Relaxed structures: P4/mmm Ca3BN3(100) on P42/mnm MgH2(110)

2 cells of Ca3BN3(100) on 3 of MgH2(110), with [010] along [1-11]; the film is strained by +1.6% and −2.9% in the plane and +0.5% along its normal. The learned potential PET-MAD placed the film on the substrate, for up to three pairs of terminations. DFT then relaxed up to 6 Å on each side of the interface, with the rest of the substrate held and the rest of the film rigid, and the same atoms of each slab alone.

The interface (14 B, 42 Ca, 72 H, 36 Mg and 42 N atoms), relaxed in r2SCAN+rVV10:
206
Lattice="2.9877 6.3181 0 -5.9754 6.3181 0 0 0 57.6" pbc="T T F"
H -5.964 6.309 6.714
H -2.976 6.309 6.714
H 0.012 6.309 6.714
Mg -4.472 6.31 7.811
Mg -1.484 6.31 7.811
Mg 1.504 6.31 7.811
H -1.49 1.965 7.946
H -1.491 4.335 7.925
H 1.497 4.335 7.925
H -4.478 8.283 7.946
H -1.49 8.283 7.946
H -1.491 10.653 7.925
Mg 0.005 3.152 8.172
Mg -2.983 9.47 8.172
Mg 0.005 9.47 8.172
H -2.987 6.309 9.228
H 0.001 6.309 9.228
H -2.987 12.627 9.228
H -2.986 3.158 10.015
H 0.001 3.158 10.015
H -2.986 9.476 10.015
Mg -2.986 6.312 11.144
Mg 0.002 6.312 11.144
Mg -2.986 12.63 11.144
H -4.481 5.068 11.218
H -1.493 5.068 11.218
H 1.495 5.068 11.218
H -4.481 7.557 11.212
H -1.493 7.557 11.212
H 1.495 7.557 11.212
Mg -1.494 3.153 11.25
Mg -4.482 9.471 11.25
Mg -1.494 9.471 11.25
H -2.988 3.159 12.427
H 0 3.159 12.427
H -2.988 9.477 12.427
H 0 0 13.12
H -2.988 6.318 13.12
H 0 6.318 13.12
H -1.494 1.926 14.353
Mg -2.988 3.159 14.353
Mg 0 3.159 14.353
H -1.494 4.392 14.353
H 1.494 4.392 14.353
Mg -4.482 6.318 14.353
Mg -1.494 6.318 14.353
Mg 1.494 6.318 14.353
H -4.482 8.244 14.353
H -1.494 8.244 14.353
Mg -2.988 9.477 14.353
H -1.494 10.71 14.353
H 0 0 15.586
H -2.988 6.318 15.586
H 0 6.318 15.586
H -2.988 3.159 16.279
H 0 3.159 16.279
H -2.988 9.477 16.279
Mg 0 0 17.512
Mg -1.494 3.159 17.512
Mg 1.494 3.159 17.512
H -4.482 5.085 17.512
H -1.494 5.085 17.512
H 1.494 5.085 17.512
Mg -2.988 6.318 17.512
Mg 0 6.318 17.512
H -4.482 7.551 17.512
H -1.494 7.551 17.512
H 1.494 7.551 17.512
Mg -1.494 9.477 17.512
H -2.988 3.159 18.745
H 0 3.159 18.745
H -2.988 9.477 18.745
H 0 0 19.438
H -2.988 6.318 19.438
H 0 6.318 19.438
Mg 1.498 6.314 20.543
H -1.49 1.917 20.669
Mg -2.986 3.168 20.716
Mg -0.001 3.158 20.686
H -1.485 4.396 20.673
H 1.492 4.393 20.662
Mg -4.442 6.312 20.685
Mg -1.534 6.319 20.677
H -4.487 8.236 20.686
H -1.488 8.237 20.684
Mg -2.985 9.469 20.708
H -1.497 10.714 20.673
H 0.039 6.287 21.776
H 2.956 6.326 21.81
H -2.989 6.301 22.019
H -2.954 3.134 22.645
H -0.006 3.152 22.639
H -3.006 9.54 22.632
Mg 0.007 6.483 23.543
Mg -2.969 12.495 23.6
H -1.462 7.569 23.8
Mg -1.492 3.135 23.945
Mg 1.49 3.182 23.895
H -4.511 5.066 23.941
H 1.429 5.139 23.934
H 1.556 7.498 23.959
H -1.248 5.139 24.115
H -4.665 7.49 24.137
Mg -1.502 9.463 24.071
Mg -2.928 6.299 24.432
H -3.081 9.388 25.149
H -2.935 3.181 25.168
H 0.021 3.163 25.189
N -2.827 6.363 26.41
Ca -0.76 5.223 26.524
Ca -4.872 7.529 26.544
Ca -3.561 4.867 28.148
B 1.665 6.368 28.055
N 0.349 6.66 28.103
Ca -2.054 7.854 28.146
N -2.993 12.401 28.125
B 0.155 3.218 28.249
N -1.092 3.717 28.251
N -4.575 9.042 28.272
Ca 0.749 8.545 29.738
N -1.32 9.52 29.719
Ca -3.384 10.505 29.743
N -2.81 6.366 29.836
Ca -0.74 5.413 29.931
Ca -4.88 7.321 29.936
Ca -3.553 4.767 31.624
B 1.674 6.363 31.641
N 0.408 6.818 31.641
Ca -2.066 7.961 31.623
N -3.035 12.227 31.645
B 0.179 3.205 31.659
N -1.098 3.632 31.655
N -4.521 9.096 31.664
Ca -0.754 5.446 33.39
N -2.807 6.365 33.391
Ca -4.863 7.28 33.391
Ca 0.74 8.605 33.39
N -1.313 9.524 33.391
Ca -3.369 10.439 33.391
B 0.18 3.205 35.172
N -1.089 3.645 35.17
Ca -3.557 4.783 35.172
B 1.674 6.364 35.172
N 0.405 6.804 35.17
Ca -2.063 7.942 35.172
N -4.527 9.079 35.171
N -3.033 12.238 35.171
Ca -0.754 5.446 36.953
N -2.807 6.365 36.953
Ca -4.863 7.28 36.953
Ca 0.74 8.605 36.953
N -1.313 9.524 36.953
Ca -3.369 10.439 36.953
B 0.18 3.205 38.734
N -1.089 3.645 38.733
Ca -3.557 4.783 38.735
B 1.674 6.364 38.734
N 0.405 6.804 38.733
Ca -2.063 7.942 38.735
N -4.527 9.079 38.734
N -3.033 12.238 38.734
Ca -0.754 5.446 40.516
N -2.807 6.365 40.516
Ca -4.863 7.28 40.516
Ca 0.74 8.605 40.516
N -1.313 9.524 40.516
Ca -3.369 10.439 40.516
B 0.18 3.205 42.297
N -1.089 3.645 42.295
Ca -3.557 4.783 42.298
B 1.674 6.364 42.297
N 0.405 6.804 42.295
Ca -2.063 7.942 42.298
N -4.527 9.079 42.296
N -3.033 12.238 42.296
Ca -0.754 5.446 44.078
N -2.807 6.365 44.079
Ca -4.863 7.28 44.079
Ca 0.74 8.605 44.078
N -1.313 9.524 44.079
Ca -3.369 10.439 44.079
B 0.182 3.206 45.832
N -1.081 3.663 45.828
Ca -3.554 4.795 45.837
B 1.675 6.366 45.831
N 0.402 6.795 45.831
Ca -2.065 7.931 45.837
N -4.532 9.064 45.831
N -3.029 12.251 45.835
Ca 0.781 8.578 47.57
N -1.311 9.521 47.565
Ca -3.405 10.466 47.573
Ca -0.724 5.41 47.728
N -2.806 6.362 47.704
Ca -4.888 7.315 47.733
Ca -3.601 4.727 49.259
N 0.438 6.892 49.344
Ca -2.009 7.996 49.26
N -3.064 12.151 49.35
B 0.181 3.207 49.404
N -1.116 3.566 49.356
B 1.675 6.363 49.369
N -4.498 9.163 49.357
N -1.308 9.519 50.889
Ca 0.662 8.627 51.004
Ca -3.28 10.412 51.006

The strained slab of P4/mmm Ca3BN3(100) alone (14 B, 42 Ca and 42 N atoms), relaxed in r2SCAN+rVV10:
98
Lattice="2.9877 6.3181 0 -5.9754 6.3181 0 0 0 38.4" pbc="T T F"
Ca -0.789 5.44 6.942
Ca -4.778 7.24 6.94
N -2.784 6.34 7.043
B 1.697 6.341 8.529
B 0.203 3.181 8.563
N -1.029 3.726 8.594
N 0.396 6.693 8.586
N -4.539 8.955 8.591
N -2.977 12.307 8.584
Ca -3.479 4.823 8.677
Ca -2.091 7.859 8.677
Ca 0.79 8.545 10.198
N -1.292 9.5 10.219
Ca -3.373 10.456 10.196
Ca -0.702 5.398 10.373
N -2.786 6.341 10.36
Ca -4.869 7.285 10.372
B 0.201 3.183 12.101
N -1.074 3.613 12.099
Ca -3.535 4.752 12.105
B 1.695 6.342 12.098
N 0.43 6.8 12.1
Ca -2.038 7.932 12.105
N -4.499 9.07 12.097
N -3.015 12.201 12.099
Ca -0.733 5.425 13.856
N -2.786 6.344 13.856
Ca -4.842 7.259 13.856
Ca 0.761 8.584 13.856
N -1.292 9.503 13.856
Ca -3.348 10.418 13.856
B 0.201 3.184 15.637
N -1.068 3.623 15.635
Ca -3.536 4.762 15.638
B 1.695 6.343 15.637
N 0.426 6.782 15.635
Ca -2.042 7.921 15.638
N -4.506 9.057 15.636
N -3.012 12.216 15.636
Ca -0.733 5.425 17.419
N -2.786 6.344 17.419
Ca -4.842 7.259 17.419
Ca 0.761 8.584 17.419
N -1.292 9.503 17.419
Ca -3.348 10.418 17.419
B 0.201 3.184 19.2
N -1.068 3.623 19.198
Ca -3.536 4.762 19.201
B 1.695 6.343 19.2
N 0.426 6.782 19.198
Ca -2.042 7.921 19.201
N -4.506 9.057 19.199
N -3.012 12.216 19.199
Ca -0.733 5.425 20.981
N -2.786 6.344 20.982
Ca -4.842 7.259 20.981
Ca 0.761 8.584 20.981
N -1.292 9.503 20.982
Ca -3.348 10.418 20.981
B 0.201 3.184 22.762
N -1.068 3.623 22.761
Ca -3.536 4.762 22.763
B 1.695 6.343 22.762
N 0.426 6.782 22.761
Ca -2.042 7.921 22.763
N -4.506 9.057 22.762
N -3.012 12.216 22.762
Ca -0.733 5.425 24.544
N -2.786 6.344 24.544
Ca -4.842 7.259 24.544
Ca 0.761 8.584 24.544
N -1.292 9.503 24.544
Ca -3.348 10.418 24.544
B 0.203 3.185 26.298
N -1.06 3.642 26.294
Ca -3.533 4.774 26.302
B 1.696 6.344 26.297
N 0.423 6.774 26.297
Ca -2.043 7.909 26.303
N -4.511 9.042 26.297
N -3.008 12.229 26.3
Ca 0.802 8.556 28.035
N -1.29 9.499 28.031
Ca -3.384 10.444 28.038
Ca -0.703 5.389 28.193
N -2.785 6.341 28.169
Ca -4.867 7.294 28.199
Ca -3.58 4.705 29.724
Ca -1.988 7.975 29.726
N -1.095 3.545 29.822
B 1.696 6.342 29.834
N 0.459 6.87 29.81
N -4.477 9.142 29.822
N -3.043 12.129 29.815
B 0.202 3.185 29.869
N -1.287 9.497 31.354
Ca 0.683 8.605 31.47
Ca -3.259 10.391 31.472
